Relaxed structures from a DFT study of interstitial H in amorphous In-Ga oxide (In:Ga = 2:1)

They can include metastable forms and reference structures, such as a clean host or a free molecule. Learned potentials proposed many of the starting structures, and made any amorphous part.

A periodic cell (Ga24HIn48O108, charge +1), relaxed in r2SCAN:
181
Lattice="13.109 0 0 0 13.109 0 0 0 13.109" pbc="T T T"
In 10.47 1.114 0.038
O 5.687 6.784 0.087
O 6.237 0.884 0.203
In 3.651 10.213 0.227
O 1.569 9.791 0.264
In 0.208 11.355 0.463
O 8.862 12.707 0.535
O 1.007 5.036 0.562
In 4.179 0.991 0.678
O 4.264 3.127 0.74
O 8.789 2.218 0.759
O 7.151 4.322 0.803
O 10.894 4.57 0.935
Ga 10.488 9.181 0.889
O 11.36 7.528 1.029
O 1.091 2.122 1.066
In 7.07 9.529 1.141
O 3.728 12.101 1.113
In 0.521 7.215 1.402
In 12.766 3.776 1.494
H 5.598 11.888 1.491
In 2.735 4.59 1.631
O 4.884 9.463 1.749
O 11.83 10.305 1.676
Ga 5.698 3.798 1.845
In 9.108 4.03 1.752
O 9.09 10.082 1.832
In 7.531 0.697 1.866
In 4.752 7.304 1.924
O 2.613 6.863 1.96
O 6.394 11.728 2.037
In 10.273 11.931 2.017
O 11.236 0.68 2.164
O 8.964 6.102 2.218
O 0.958 12.327 2.173
O 4.58 5.14 2.442
O 6.737 7.896 2.535
O 12.599 5.796 2.632
Ga 10.809 6.546 2.631
In 0.188 1.128 2.664
Ga 2.719 12.445 2.658
O 3.62 0.974 2.838
O 6.278 2.324 2.895
O 0.674 8.543 3.015
O 1.632 3.748 3.196
O 12.089 2.904 3.314
O 8.773 0.086 3.445
O 10.374 8.316 3.404
Ga 7.67 6.648 3.459
O 9.181 3.202 3.594
O 6.633 5.107 3.717
In 12.413 9.884 3.732
In 5.427 10.715 3.709
Ga 9.312 9.844 3.804
O 3.341 11.173 3.824
In 2.161 7.428 3.946
In 10.377 1.602 3.977
O 10.677 11.127 4.038
O 7.588 10.474 4.228
O 4.23 7.127 4.294
O 10.757 5.819 4.427
O 1.187 0.987 4.461
In 4.894 1.273 4.484
In 7.426 3.39 4.528
In 12.595 4.679 4.474
Ga 4.841 5.352 4.458
Ga 2.18 2.705 4.664
O 3.893 3.838 4.887
O 0.561 11.29 4.883
O 5.788 12.536 4.953
O 7.841 7.2 5.2
O 1.081 6.238 5.269
Ga 2.275 10.72 5.264
In 7.95 12.457 5.346
In 10.32 7.539 5.44
O 11.682 0.902 5.465
O 2.355 8.886 5.515
O 5.218 9.661 5.586
O 12.086 8.828 5.657
O 9.395 9.411 5.74
Ga 0.168 12.949 5.688
O 6.183 2.336 5.783
O 0.925 3.562 5.824
O 9.003 1.261 5.92
O 3.349 1.672 5.91
In 7.328 9.255 6.048
O 11.387 3.809 6.116
O 8.041 4.466 6.285
O 5.349 5.738 6.282
In 4.42 7.849 6.408
In 0.728 8.086 6.648
Ga 7.135 6.109 6.747
In 11.011 10.415 6.71
Ga 1.261 5.093 6.842
O 2.918 11.596 6.753
Ga 10.499 0.341 6.866
In 4.28 3.405 6.994
O 7.1 11.194 6.991
In 5.054 11.493 7.005
In 12.593 2.487 7.079
O 9.491 11.928 7.057
O 12.142 12.103 7.107
O 0.813 0.817 7.246
In 9.961 4.739 7.164
O 9.536 6.835 7.218
In 7.668 2.433 7.295
O 6.498 7.899 7.419
O 2.922 4.982 7.595
O 0.088 6.365 7.583
In 2.879 0.528 7.719
O 0.643 9.767 7.841
O 4.928 0.26 8.01
O 3.026 7.755 7.966
O 11.175 1.317 8.296
O 5.917 3.21 8.368
O 10.715 9.292 8.435
O 7.95 0.749 8.533
O 0.371 3.875 8.47
O 8.992 3.422 8.613
O 4.513 10.205 8.623
O 3.095 2.41 8.713
O 7.155 5.796 8.726
In 2.481 10.223 8.726
Ga 10.263 7.521 8.821
In 8.065 11.676 8.811
O 10.667 5.516 9.043
Ga 3.067 6.212 8.981
In 12.968 12.96 8.986
Ga 6.993 7.756 9.246
O 2.083 12.338 9.366
Ga 1.528 2.873 9.501
In 12.735 5.656 9.468
O 7.433 9.691 9.506
In 5.998 1.124 9.608
In 12.533 9.512 9.55
Ga 6.002 4.554 9.706
In 9.547 1.75 9.798
O 8.785 7.513 9.995
O 11.839 7.593 10.029
O 0.478 1.488 10.107
In 8.925 5.131 10.143
O 4.472 5.588 10.063
O 1.622 6.146 10.146
O 12.085 11.45 10.087
O 6.378 12.203 10.203
O 1.344 9.515 10.389
In 5.5 10.213 10.485
O 5.725 7.984 10.586
O 9.103 11.427 10.785
O 5.551 2.882 10.905
O 7.766 1.284 11.04
O 10.662 0.645 11.093
O 7.142 4.89 11.24
Ga 2.632 12.561 11.168
O 9.579 3.352 11.291
O 1.718 3.539 11.263
In 8.637 9.352 11.276
Ga 10.817 11.924 11.299
O 12.363 5.179 11.502
O 3.81 11.157 11.463
In 3.765 3.419 11.732
Ga 4.588 6.837 11.693
O 3.237 1.155 11.868
Ga 1.411 5.439 11.893
Ga 1.723 8.639 11.893
In 11.381 7.156 12.032
In 7.45 12.502 12.042
O 9.681 5.87 12.065
O 10.675 9.295 12.121
In 0.726 1.635 12.189
Ga 10.965 4.148 12.215
O 3.509 8.313 12.165
O 1.076 12.634 12.161
In 7.383 2.885 12.255
O 3.318 5.423 12.428
O 0.564 7.31 12.413
O 6.782 10.467 12.359
O 11.963 2.572 12.771
In 7.711 6.295 12.951
O 11.426 12.171 13.033
O 8.341 8.269 13.076

A periodic cell (Ga24HIn48O108, charge +1), relaxed in HSE06:
181
Lattice="13.109 0 0 0 13.109 0 0 0 13.109" pbc="T T T"
In 10.467 1.104 0.039
O 5.642 6.725 0.077
O 6.256 0.834 0.229
O 1.572 9.824 0.245
In 3.652 10.198 0.212
In 0.226 11.385 0.464
O 8.88 12.713 0.548
O 1.012 5.008 0.567
In 4.216 0.959 0.678
O 8.792 2.23 0.738
O 4.265 3.098 0.742
O 7.157 4.325 0.785
O 10.873 4.536 0.896
Ga 10.542 9.193 0.917
O 1.032 2.129 1.047
O 11.357 7.518 1.051
In 7.061 9.52 1.138
O 3.747 12.079 1.101
In 0.511 7.163 1.417
In 12.733 3.769 1.471
H 5.613 11.841 1.503
In 2.732 4.573 1.646
In 9.102 4.041 1.744
O 4.876 9.427 1.707
O 11.855 10.332 1.684
Ga 5.696 3.793 1.823
O 9.107 10.058 1.825
In 7.558 0.719 1.863
In 4.745 7.287 1.913
O 2.6 6.835 1.975
In 10.277 11.928 2.017
O 6.397 11.671 2.055
O 11.246 0.669 2.162
O 0.987 12.354 2.16
O 8.996 6.077 2.3
O 4.578 5.12 2.442
O 6.728 7.88 2.52
O 12.572 5.752 2.623
Ga 2.748 12.423 2.642
In 0.201 1.138 2.663
Ga 10.812 6.562 2.679
O 3.656 0.941 2.833
O 6.288 2.338 2.881
O 0.641 8.508 3.015
O 1.662 3.709 3.199
O 12.085 2.906 3.301
O 8.769 0.095 3.443
O 10.392 8.331 3.429
Ga 7.666 6.66 3.471
O 9.165 3.17 3.568
O 6.625 5.125 3.736
In 12.423 9.888 3.741
In 5.439 10.725 3.736
Ga 9.319 9.854 3.808
O 3.355 11.159 3.82
In 2.154 7.436 3.947
In 10.38 1.592 3.961
O 10.683 11.129 4.014
O 7.602 10.486 4.249
O 4.21 7.13 4.28
O 1.161 1.007 4.469
In 4.906 1.274 4.48
In 7.428 3.412 4.517
In 12.584 4.661 4.478
Ga 4.839 5.366 4.469
O 10.813 5.862 4.483
Ga 2.174 2.704 4.685
O 3.892 3.867 4.938
O 0.574 11.305 4.87
O 5.793 12.545 4.953
O 7.855 7.229 5.203
O 1.075 6.247 5.264
Ga 2.283 10.73 5.264
In 7.934 12.476 5.346
O 11.655 0.894 5.46
In 10.335 7.573 5.465
O 2.338 8.896 5.502
O 5.234 9.662 5.598
O 12.093 8.861 5.67
Ga 0.152 12.957 5.679
O 6.211 2.329 5.754
O 0.914 3.576 5.831
O 9.406 9.435 5.75
O 8.983 1.232 5.932
O 3.356 1.668 5.896
O 11.384 3.803 6.128
In 7.343 9.279 6.063
O 8.042 4.481 6.276
O 5.363 5.816 6.269
In 4.44 7.851 6.399
In 0.729 8.104 6.644
Ga 7.149 6.138 6.744
In 11.006 10.427 6.735
O 2.941 11.608 6.743
Ga 1.268 5.115 6.828
Ga 10.484 0.347 6.868
In 4.24 3.39 7.011
O 7.099 11.222 6.996
In 5.058 11.496 7.036
In 12.587 2.494 7.097
O 9.499 11.929 7.117
O 12.149 12.103 7.098
O 0.804 0.821 7.24
In 9.959 4.747 7.152
O 9.556 6.836 7.219
In 7.652 2.448 7.289
O 6.532 7.928 7.429
O 2.913 4.981 7.604
O 0.135 6.39 7.606
In 2.871 0.518 7.709
O 0.672 9.758 7.862
O 4.912 0.262 8.037
O 3.057 7.756 7.952
O 11.169 1.319 8.29
O 5.892 3.237 8.341
O 10.758 9.269 8.424
O 7.929 0.778 8.543
O 0.349 3.875 8.484
O 8.989 3.427 8.589
O 4.506 10.229 8.649
O 3.058 2.399 8.682
O 7.158 5.808 8.723
Ga 10.269 7.519 8.831
In 2.486 10.22 8.76
In 8.063 11.691 8.823
O 10.671 5.521 9.035
Ga 3.056 6.224 8.975
In 12.975 12.949 8.969
Ga 6.994 7.777 9.253
O 2.085 12.334 9.368
Ga 1.508 2.866 9.497
In 12.735 5.669 9.472
O 7.439 9.711 9.522
In 5.998 1.123 9.619
In 12.545 9.502 9.552
Ga 5.985 4.572 9.684
In 9.531 1.759 9.783
O 4.479 5.633 10.045
O 8.784 7.53 9.985
O 0.472 1.469 10.097
In 8.923 5.144 10.116
O 11.833 7.594 10.055
O 12.089 11.447 10.073
O 1.62 6.124 10.153
O 6.395 12.214 10.209
O 1.338 9.489 10.397
In 5.517 10.23 10.494
O 5.736 8.005 10.6
O 9.112 11.418 10.792
O 5.545 2.893 10.884
O 10.617 0.65 11.091
O 7.752 1.289 11.05
O 7.142 4.885 11.21
Ga 2.646 12.565 11.169
O 9.56 3.365 11.253
O 1.722 3.502 11.263
In 8.627 9.357 11.293
Ga 10.822 11.94 11.28
O 12.348 5.175 11.497
O 3.811 11.145 11.457
Ga 4.568 6.836 11.678
In 3.764 3.377 11.751
O 3.298 1.132 11.868
Ga 1.423 5.414 11.897
Ga 1.701 8.629 11.914
O 9.654 5.87 12.049
In 11.357 7.139 12.05
In 7.464 12.507 12.052
In 0.692 1.636 12.175
In 7.416 2.91 12.226
Ga 10.951 4.135 12.185
O 3.483 8.293 12.161
O 10.643 9.252 12.155
O 1.097 12.662 12.167
O 3.312 5.38 12.406
O 0.556 7.295 12.441
O 6.792 10.495 12.368
O 11.936 2.555 12.733
In 7.656 6.289 12.877
O 8.24 8.246 13.034
O 11.444 12.17 13.009

A periodic cell (Ga24HIn48O108, charge +1), relaxed in r2SCAN:
181
Lattice="13.109 0 0 0 13.109 0 0 0 13.109" pbc="T T T"
In 10.489 1.14 0.089
O 5.695 6.789 0.102
O 6.308 0.905 0.176
O 1.596 9.83 0.234
In 3.687 10.204 0.211
In 0.271 11.403 0.425
In 4.239 0.975 0.53
O 8.905 12.712 0.516
O 0.996 5.032 0.577
O 4.241 3.097 0.717
O 8.795 2.213 0.766
O 7.117 4.271 0.803
Ga 10.515 9.169 0.903
O 1.065 2.112 1.014
O 10.871 4.638 1.047
O 11.392 7.511 0.991
O 3.79 12.117 1.043
In 7.083 9.535 1.136
In 0.537 7.213 1.408
In 12.769 3.788 1.54
H 5.614 11.911 1.491
O 11.873 10.302 1.629
In 2.732 4.587 1.658
O 4.91 9.468 1.744
In 9.056 4.006 1.787
O 9.107 10.098 1.799
In 7.557 0.681 1.869
Ga 5.703 3.733 1.884
In 4.763 7.292 1.941
O 2.631 6.838 1.968
O 6.407 11.755 2.044
In 10.32 11.922 2.003
O 8.874 6.097 2.124
O 11.284 0.675 2.169
O 1.013 12.327 2.154
O 4.597 5.095 2.451
Ga 10.786 6.466 2.519
O 6.741 7.877 2.539
Ga 2.784 12.441 2.597
In 0.246 1.125 2.654
O 12.638 5.812 2.663
O 3.647 0.971 2.788
O 6.298 2.27 2.938
O 0.742 8.564 2.987
O 1.623 3.669 3.159
O 12.096 2.905 3.342
O 10.329 8.258 3.313
O 8.834 0.081 3.424
Ga 7.644 6.598 3.463
O 9.183 3.166 3.599
In 12.468 9.892 3.682
In 5.439 10.698 3.702
O 6.66 5.016 3.761
Ga 9.323 9.804 3.759
O 3.357 11.16 3.78
In 2.198 7.429 3.946
In 10.426 1.6 3.977
O 10.711 11.07 3.984
O 7.594 10.451 4.188
O 10.668 5.762 4.315
O 4.269 7.12 4.267
O 1.088 1 4.512
In 4.889 1.265 4.467
In 12.538 4.697 4.5
Ga 4.86 5.328 4.47
Ga 2.143 2.695 4.68
In 7.49 3.293 4.659
O 0.562 11.301 4.846
O 3.819 3.882 4.918
O 5.804 12.535 4.957
O 7.84 7.17 5.194
Ga 2.275 10.732 5.231
O 1.103 6.244 5.264
In 7.973 12.425 5.259
In 10.312 7.492 5.36
O 2.386 8.889 5.511
O 11.552 0.909 5.595
O 12.078 8.8 5.574
O 5.256 9.665 5.587
O 9.408 9.368 5.681
Ga 0.069 12.931 5.737
O 0.896 3.584 5.813
O 8.787 1.467 5.87
O 3.324 1.655 5.875
O 6.07 2.376 5.864
In 7.36 9.261 6.042
O 11.376 3.872 6.161
O 5.329 5.772 6.29
O 7.988 4.462 6.363
In 4.44 7.863 6.404
In 0.693 8.062 6.574
In 11.019 10.464 6.581
O 9.564 11.988 6.644
Ga 7.116 6.112 6.745
O 2.971 11.6 6.701
Ga 1.284 5.085 6.843
Ga 10.132 0.579 6.976
In 4.277 3.385 6.989
O 7.149 11.208 7.012
In 5.095 11.514 7.002
In 12.57 2.487 7.07
O 0.807 0.849 7.243
In 9.893 4.7 7.221
O 9.612 6.827 7.189
O 12.304 11.965 7.164
O 6.539 7.915 7.419
In 7.504 2.344 7.481
O 2.927 4.956 7.638
O 0.115 6.352 7.578
In 2.861 0.487 7.656
O 0.711 9.693 7.8
O 3.106 7.756 8.013
O 4.942 0.291 8.053
O 11.195 1.351 8.312
O 8.517 0.622 8.381
O 10.725 9.351 8.356
O 5.839 3.232 8.45
O 0.399 3.847 8.487
O 4.555 10.218 8.599
O 3.13 2.341 8.725
O 8.903 3.419 8.682
O 7.149 5.827 8.745
In 2.524 10.142 8.698
Ga 10.286 7.572 8.768
In 8.012 11.723 8.857
In 12.954 12.954 8.941
Ga 3.072 6.207 9.003
O 10.663 5.489 9.063
Ga 7.018 7.776 9.244
O 2.079 12.282 9.305
In 12.728 5.634 9.445
Ga 1.567 2.843 9.506
In 12.543 9.561 9.459
O 7.45 9.721 9.525
Ga 6.031 4.597 9.738
In 9.594 1.8 9.861
In 5.416 1.1 9.957
O 8.822 7.548 9.967
O 11.852 7.622 9.961
O 0.487 1.467 10.102
O 4.457 5.574 10.139
In 8.934 5.186 10.176
O 1.615 6.104 10.151
O 12.142 11.467 10.151
O 6.347 12.246 10.198
O 1.336 9.502 10.356
In 5.516 10.215 10.48
O 5.74 8 10.578
O 9.122 11.46 10.796
O 7.673 1.328 10.896
O 5.545 3.009 10.993
Ga 2.683 12.501 11.071
O 10.693 0.683 11.153
O 1.782 3.48 11.295
O 7.171 4.96 11.275
In 8.65 9.374 11.288
Ga 10.839 11.952 11.315
O 9.564 3.391 11.362
O 3.78 11.037 11.4
O 3.777 0.9 11.482
O 12.382 5.202 11.511
Ga 4.614 6.894 11.708
In 3.81 3.684 11.758
Ga 1.353 5.472 11.912
Ga 1.733 8.668 11.874
In 11.421 7.228 11.977
In 7.489 12.549 12.007
O 9.736 5.912 12.085
O 10.677 9.316 12.127
In 0.586 1.676 12.16
In 7.424 2.891 12.226
O 3.513 8.33 12.168
O 1.273 12.763 12.229
Ga 10.928 4.26 12.289
O 0.579 7.337 12.413
O 6.805 10.505 12.357
O 3.262 5.546 12.494
O 11.912 2.666 12.822
In 7.734 6.293 13.043
O 11.508 12.22 13.029
O 8.335 8.274 13.065

A periodic cell (Ga24HIn48O108, charge +1), relaxed in HSE06:
181
Lattice="13.109 0 0 0 13.109 0 0 0 13.109" pbc="T T T"
In 10.492 1.128 0.084
O 5.652 6.729 0.095
O 6.33 0.88 0.186
O 1.602 9.869 0.23
In 3.691 10.199 0.215
In 0.288 11.44 0.43
In 4.276 0.958 0.523
O 8.92 12.711 0.535
O 0.997 5.009 0.583
O 8.796 2.214 0.739
O 4.244 3.077 0.703
O 7.128 4.273 0.79
Ga 10.57 9.183 0.924
O 1.008 2.121 1.008
O 10.855 4.572 0.977
O 11.383 7.502 1.015
O 3.803 12.114 1.03
In 7.083 9.505 1.135
In 0.518 7.156 1.429
In 12.732 3.774 1.503
H 5.617 11.906 1.514
O 11.896 10.332 1.637
In 2.722 4.573 1.677
O 4.921 9.448 1.723
In 9.062 4.006 1.77
O 9.121 10.066 1.791
In 7.573 0.694 1.872
Ga 5.702 3.729 1.865
In 4.757 7.275 1.935
O 2.617 6.818 1.983
In 10.32 11.92 2.005
O 6.4 11.758 2.074
O 1.043 12.363 2.143
O 11.29 0.667 2.162
O 8.92 6.07 2.2
O 4.59 5.073 2.45
O 6.739 7.841 2.513
O 12.591 5.762 2.649
Ga 10.778 6.505 2.59
Ga 2.812 12.441 2.586
In 0.253 1.141 2.66
O 3.695 0.951 2.787
O 6.309 2.283 2.924
O 0.7 8.524 2.99
O 1.65 3.633 3.163
O 12.088 2.907 3.322
O 10.351 8.275 3.349
O 8.832 0.091 3.427
Ga 7.645 6.599 3.476
O 9.171 3.148 3.575
In 12.479 9.903 3.692
In 5.455 10.718 3.727
O 6.647 5.032 3.778
Ga 9.33 9.813 3.765
O 3.376 11.158 3.773
In 2.197 7.448 3.945
In 10.427 1.598 3.959
O 10.716 11.071 3.958
O 4.255 7.128 4.248
O 7.603 10.456 4.201
O 10.72 5.808 4.39
O 1.077 1.018 4.515
In 4.91 1.262 4.468
In 12.522 4.671 4.5
Ga 4.855 5.343 4.481
In 7.495 3.319 4.65
Ga 2.145 2.7 4.699
O 0.58 11.315 4.833
O 3.807 3.921 4.968
O 5.824 12.544 4.975
O 7.852 7.2 5.194
Ga 2.293 10.75 5.231
O 1.101 6.269 5.259
In 7.978 12.437 5.263
In 10.325 7.531 5.4
O 2.376 8.906 5.502
O 11.545 0.915 5.578
O 12.084 8.84 5.59
O 5.27 9.671 5.599
O 9.413 9.393 5.693
Ga 0.065 12.944 5.726
O 6.082 2.389 5.84
O 0.886 3.603 5.816
O 8.775 1.473 5.877
O 3.338 1.655 5.863
In 7.371 9.282 6.055
O 11.373 3.857 6.174
O 7.996 4.491 6.347
O 5.341 5.846 6.276
In 4.456 7.872 6.4
In 0.691 8.083 6.566
In 11.013 10.481 6.605
O 9.574 12.008 6.612
Ga 7.128 6.141 6.741
O 3.002 11.626 6.684
Ga 1.295 5.114 6.819
Ga 10.129 0.596 6.954
In 4.251 3.374 7.001
O 7.153 11.219 7.035
In 5.104 11.52 7.033
In 12.571 2.493 7.088
O 12.318 11.965 7.149
O 0.805 0.853 7.238
In 9.895 4.709 7.206
O 9.625 6.831 7.2
O 6.569 7.94 7.429
In 7.493 2.354 7.466
O 2.919 4.964 7.639
O 0.154 6.376 7.592
In 2.863 0.485 7.654
O 0.737 9.678 7.827
O 3.142 7.763 8.015
O 4.935 0.292 8.093
O 11.183 1.345 8.298
O 10.76 9.334 8.349
O 8.488 0.617 8.38
O 5.833 3.268 8.413
O 0.375 3.847 8.502
O 8.899 3.415 8.65
O 4.546 10.243 8.626
O 3.092 2.344 8.685
O 7.148 5.84 8.747
In 2.53 10.124 8.737
Ga 10.286 7.571 8.784
In 7.984 11.732 8.889
In 12.969 12.94 8.924
Ga 3.06 6.214 8.999
O 10.662 5.488 9.056
Ga 7.016 7.788 9.253
O 2.086 12.271 9.305
In 12.727 5.645 9.441
Ga 1.548 2.837 9.5
In 12.553 9.544 9.467
O 7.446 9.728 9.551
Ga 6.014 4.607 9.717
In 9.57 1.793 9.834
In 5.437 1.071 9.993
O 8.817 7.559 9.965
O 11.839 7.62 9.988
O 0.482 1.449 10.092
In 8.927 5.183 10.148
O 4.454 5.595 10.133
O 12.131 11.462 10.121
O 1.608 6.092 10.154
O 6.353 12.232 10.23
O 1.329 9.48 10.375
In 5.522 10.212 10.498
O 5.733 8.009 10.586
O 9.124 11.44 10.805
O 7.642 1.319 10.897
O 5.527 3.01 10.972
O 10.62 0.673 11.148
Ga 2.697 12.489 11.071
O 7.17 4.937 11.248
O 9.546 3.386 11.313
O 1.796 3.451 11.289
In 8.639 9.367 11.307
Ga 10.841 11.96 11.293
O 3.782 11.016 11.406
O 3.81 0.866 11.483
O 12.374 5.201 11.503
Ga 4.588 6.897 11.703
In 3.811 3.685 11.763
Ga 1.348 5.471 11.917
Ga 1.714 8.669 11.909
In 11.392 7.199 11.998
In 7.509 12.538 12.027
In 0.593 1.674 12.146
O 9.712 5.894 12.062
In 7.437 2.893 12.205
Ga 10.92 4.227 12.239
O 3.492 8.322 12.185
O 10.648 9.271 12.155
O 1.29 12.78 12.223
O 0.57 7.329 12.445
O 6.82 10.515 12.38
O 3.242 5.531 12.477
O 11.904 2.629 12.753
In 7.685 6.269 12.977
O 8.243 8.233 13.023
O 11.526 12.219 12.998

A periodic cell (Ga24HIn48O108, charge +1), relaxed in r2SCAN:
181
Lattice="13.109 0 0 0 13.109 0 0 0 13.109" pbc="T T T"
O 8.339 8.343 0.013
O 6.336 0.927 0.149
In 10.465 1.132 0.11
O 5.699 6.766 0.087
O 1.59 9.834 0.208
In 3.701 10.227 0.191
In 0.281 11.414 0.426
O 8.919 12.676 0.497
In 4.307 0.897 0.594
O 0.991 5.04 0.581
O 8.775 2.178 0.793
O 4.243 3.045 0.762
O 7.109 4.268 0.817
Ga 10.499 9.171 0.894
O 3.456 12.16 0.9
O 1.058 2.123 1.015
O 11.389 7.517 1
O 10.854 4.651 1.084
In 7.066 9.706 1.164
In 0.536 7.217 1.411
In 12.767 3.805 1.555
O 11.871 10.301 1.644
In 2.74 4.602 1.651
O 4.869 9.454 1.706
In 9.033 3.968 1.803
O 9.148 10.117 1.833
In 7.489 0.484 1.886
Ga 5.702 3.715 1.899
In 4.775 7.313 1.913
O 2.635 6.84 1.969
O 6.463 11.681 2
In 10.337 11.915 2.033
O 8.853 6.077 2.127
O 11.27 0.673 2.187
O 0.919 12.312 2.212
O 4.604 5.102 2.446
Ga 10.772 6.435 2.506
O 6.744 7.902 2.524
In 0.221 1.144 2.64
Ga 2.718 12.435 2.578
O 12.64 5.817 2.674
O 3.679 0.909 2.787
O 6.295 2.25 2.958
O 0.759 8.569 2.988
O 1.614 3.696 3.156
O 10.301 8.213 3.327
O 8.867 0.057 3.447
O 12.094 2.892 3.359
Ga 7.62 6.613 3.457
O 9.209 3.186 3.641
In 5.466 10.802 3.617
In 12.505 9.909 3.678
O 3.358 11.171 3.745
O 6.654 5.014 3.766
Ga 9.323 9.772 3.76
In 2.202 7.418 3.946
In 10.416 1.586 4.007
O 10.731 11.026 4.061
O 7.624 10.454 4.224
O 10.67 5.728 4.318
O 4.266 7.121 4.293
O 1.119 1.035 4.481
In 4.886 1.277 4.474
In 12.535 4.684 4.506
Ga 4.859 5.334 4.461
In 7.482 3.288 4.647
Ga 2.158 2.74 4.678
O 3.811 3.887 4.901
O 0.604 11.312 4.871
O 5.819 12.564 4.97
O 7.798 7.146 5.205
Ga 2.336 10.736 5.215
O 1.097 6.253 5.281
In 7.989 12.402 5.265
In 10.333 7.462 5.354
O 2.383 8.897 5.508
O 5.229 9.708 5.545
O 11.57 0.817 5.62
O 12.099 8.806 5.577
O 9.371 9.302 5.688
Ga 0.14 12.98 5.66
O 0.889 3.59 5.824
O 8.803 1.454 5.865
O 3.318 1.679 5.883
O 6.069 2.39 5.879
In 7.312 9.243 6.01
O 11.355 3.818 6.166
O 5.304 5.727 6.305
O 7.983 4.441 6.376
In 4.423 7.895 6.395
In 10.93 10.42 6.515
In 0.716 8.078 6.591
Ga 7.087 6.092 6.745
O 2.971 11.619 6.703
O 9.602 11.985 6.734
Ga 1.265 5.099 6.861
Ga 10.081 0.614 7.015
In 4.291 3.431 6.984
O 7.166 11.215 6.997
In 5.107 11.533 6.973
In 12.579 2.476 7.088
O 0.784 0.802 7.241
In 9.894 4.699 7.225
O 9.628 6.816 7.181
O 12.481 11.762 7.172
H 0.061 11.014 7.296
O 6.492 7.911 7.409
In 7.499 2.384 7.489
O 2.911 4.97 7.65
O 0.111 6.386 7.602
In 2.869 0.509 7.658
O 0.726 9.772 7.799
O 3.056 7.78 7.996
O 4.937 0.297 8.055
O 11.236 1.279 8.325
O 10.773 9.326 8.319
O 8.521 0.649 8.379
O 5.834 3.252 8.467
O 0.394 3.871 8.477
O 4.577 10.219 8.571
O 3.121 2.36 8.718
O 8.934 3.41 8.687
O 7.154 5.834 8.741
Ga 10.288 7.562 8.765
In 2.559 10.177 8.754
In 8.032 11.725 8.843
Ga 3.065 6.232 9.004
In 12.971 13.01 9.028
O 10.657 5.494 9.074
Ga 7.022 7.783 9.23
O 2.063 12.313 9.322
Ga 1.583 2.899 9.512
In 12.72 5.642 9.467
In 12.527 9.549 9.495
O 7.473 9.725 9.492
Ga 6.021 4.614 9.765
In 9.586 1.804 9.895
In 5.421 1.112 9.956
O 8.827 7.556 9.964
O 11.845 7.621 9.976
O 0.465 1.553 10.1
O 4.463 5.63 10.124
O 12.111 11.476 10.113
In 8.928 5.197 10.199
O 1.611 6.099 10.157
O 6.358 12.263 10.171
O 1.332 9.458 10.331
In 5.537 10.228 10.458
O 5.764 8.023 10.575
O 9.132 11.47 10.778
O 7.679 1.342 10.895
O 5.542 3.02 10.999
Ga 2.684 12.531 11.109
O 10.724 0.695 11.16
O 1.778 3.492 11.31
O 7.167 4.97 11.285
In 8.631 9.382 11.3
O 3.759 11.028 11.35
Ga 10.837 11.955 11.328
O 9.558 3.404 11.383
O 3.786 0.92 11.499
O 12.364 5.201 11.526
Ga 4.634 6.892 11.69
In 3.803 3.596 11.826
Ga 1.381 5.468 11.922
Ga 1.739 8.659 11.874
In 11.422 7.228 11.992
In 7.487 12.554 11.994
O 9.722 5.932 12.111
O 3.516 8.316 12.144
O 10.685 9.325 12.116
O 1.176 12.773 12.145
In 0.553 1.701 12.166
In 7.412 2.882 12.261
Ga 10.912 4.272 12.318
O 6.822 10.508 12.289
O 0.582 7.33 12.415
O 3.279 5.499 12.503
O 11.887 2.675 12.857
O 11.511 12.216 13.035
In 7.748 6.342 13.1
